Computed properties of Ag3TeO4F (P-43m)

This crystal was modelled from Ag3SeO4F (P-43m; itself a constructed crystal) by replacing Se by Te.

Our DFT code relaxed the cell in r2SCAN, with our DFT code's soft PAW datasets, plane waves to 500 eV, Gaussian smearing of 0.1 eV. A copy was also relaxed with the hybrid HSE06 (VASP), PBEsol (our DFT code) and the machine-learned potential SevenNet-0.

Computing times, on virtual CPUs of a shared AMD EPYC server
Method | k-points | One run
r2SCAN (our DFT code) | 6×6×6 | 31 s on 1 CPU
r2SCAN (GPAW) | 6×6×6 | not given
PBEsol (our DFT code) | 6×6×6 | 19 s on 1 CPU
rSCAN (VASP) | 6×6×6 | not given
HISS (our DFT code) | 6×6×6 | 68 s on 4 CPUs
HSE06 (VASP) | 6×6×6 | not given
SevenNet-0 | n/a | under 1 s on 1 CPU
One run is the wall time to compute the 9-atom cell from scratch, at fixed geometry with those k-points, plus any analysis of its bands, orbitals and charges, which differs between methods. HSE06 (VASP) takes its exact exchange from every second k-point along each axis.

Spin-orbit coupling is left out of the properties listed below, though the crystal holds Te. The density of states is a broadened average over interpolated bands, and can be 20% or more from the value at the Fermi level itself.

The crystal is cubic (P-43m). Its primitive cell in POSCAR format:
Ag3TeO4F
1.0
5.2112 0 0
0 5.2112 0
0 0 5.2112
O F Te Ag
4 1 1 3
Direct
0.2031 0.2031 0.2031
0.2031 0.7969 0.7969
0.7969 0.7969 0.2031
0.7969 0.2031 0.7969
0.5 0.5 0.5
0 0 0
0 0.5 0.5
0.5 0 0.5
0.5 0.5 0

At 0 K, PBEsol finds almost no stiffness against one strain.

Property | Method and value
Band gap (eV) | r2SCAN gives 0.03, HSE06 gives 1.48, PBEsol gives 0.00
Formation energy (eV/atom) | r2SCAN gives −0.659, HSE06 gives −0.618, PBEsol gives −0.507, SevenNet-0 gives −0.611
Volume per atom (Å³) | r2SCAN gives 15.72, HSE06 gives 16.30, PBEsol gives 15.30, SevenNet-0 gives 16.68
Density of states at E_F (states/eV per atom) | PBEsol gives 0.31
Highest phonon at Γ (cm⁻¹) | PBEsol gives 699, SevenNet-0 gives 700

The hybrid HISS in our DFT code disagrees on the band gap, giving 2.42 eV.